Relaxed crystal structures

DyRhGe (Pnma), relaxed in r2SCAN:
{"group": "Pnma", "cell": {"a": 6.914, "b": 4.294, "c": 7.5}, "sites": [["Dy", "4c", 0.001, 0.25, 0.1961], ["Rh", "4c", 0.1547, 0.25, 0.5685], ["Ge", "4c", 0.2896, 0.25, 0.8961]]}
